Relaxed crystal structures

PrH2 (Fm-3m), relaxed in PBE:
{"group": "Fm-3m", "cell": {"a": 5.562}, "sites": [["Pr", "4a", 0, 0, 0], ["H", "8c", 0.25, 0.25, 0.25]]}

V2H (C2/m), relaxed in PBE:
{"group": "C2/m", "cell": {"a": 4.435, "b": 2.953, "c": 4.451, "beta": 97.14}, "sites": [["V", "4i", 0.7298, 0, 0.2679], ["H", "2a", 0, 0, 0]]}

ZrV2H4 (I41/a), relaxed in PBE:
{"group": "I4_1/a", "origin": 1, "cell": {"a": 5.453, "c": 7.89}, "sites": [["Zr", "4a", 0, 0, 0], ["V", "8d", 0, 0.25, 0.625], ["H", "16f", 0.1867, 0.1805, 0.1899]]}

VH (Fm-3m), relaxed in PBE:
{"group": "Fm-3m", "cell": {"a": 3.943}, "sites": [["V", "4a", 0, 0, 0], ["H", "4b", 0.5, 0.5, 0.5]]}

Ni4H3 (Pm-3m), relaxed in PBE:
{"group": "Pm-3m", "cell": {"a": 3.679}, "sites": [["Ni", "1a", 0, 0, 0], ["Ni", "3c", 0, 0.5, 0.5], ["H", "3d", 0.5, 0, 0]]}

Sc2H (P-3m1), relaxed in PBE:
{"group": "P-3m1", "cell": {"a": 3.332, "c": 10.738}, "sites": [["Sc", "2d", "1/3", "2/3", 0.1231], ["Sc", "2d", "1/3", "2/3", 0.6203], ["H", "2d", "1/3", "2/3", 0.9319]]}

Sc2H (P-6m2), relaxed in PBE:
{"group": "P-6m2", "cell": {"a": 3.362, "c": 10.5}, "sites": [["Sc", "1a", 0, 0, 0], ["Sc", "1b", 0, 0, 0.5], ["Sc", "2h", "1/3", "2/3", 0.2453], ["H", "2g", 0, 0, 0.1983]]}

Sc2H (P3m1), relaxed in PBE:
{"group": "P3m1", "cell": {"a": 3.344, "c": 5.337}, "sites": [["Sc", "1a", 0, 0, 0], ["Sc", "1b", "1/3", "2/3", 0.4833], ["H", "1a", 0, 0, 0.3837]]}

Ti3SbH2 (P42/mmc), relaxed in PBE:
{"group": "P4_2/mmc", "cell": {"a": 5.321, "c": 5.332}, "sites": [["Sb", "2c", 0, 0.5, 0], ["Ti", "2e", 0, 0, 0.25], ["Ti", "4k", 0.2538, 0.5, 0.5], ["H", "4j", 0.2514, 0, 0]]}

Sc2H (P-3m1), relaxed in PBE:
{"group": "P-3m1", "cell": {"a": 3.324, "c": 5.106}, "sites": [["Sc", "2d", "1/3", "2/3", 0.2455], ["H", "1a", 0, 0, 0]]}

Sc2H (Pn-3m), relaxed in PBE:
{"group": "Pn-3m", "origin": 1, "cell": {"a": 4.69}, "sites": [["Sc", "4b", 0.25, 0.25, 0.25], ["H", "2a", 0, 0, 0]]}

Sc2H (Pmc21), relaxed in PBE:
{"group": "Pmc2_1", "cell": {"a": 3.334, "b": 5.804, "c": 5.318}, "sites": [["Sc", "2a", 0, 0.8316, 0], ["Sc", "2b", 0.5, 0.3383, 0.0198], ["H", "2a", 0, 0.1629, 0.1118]]}
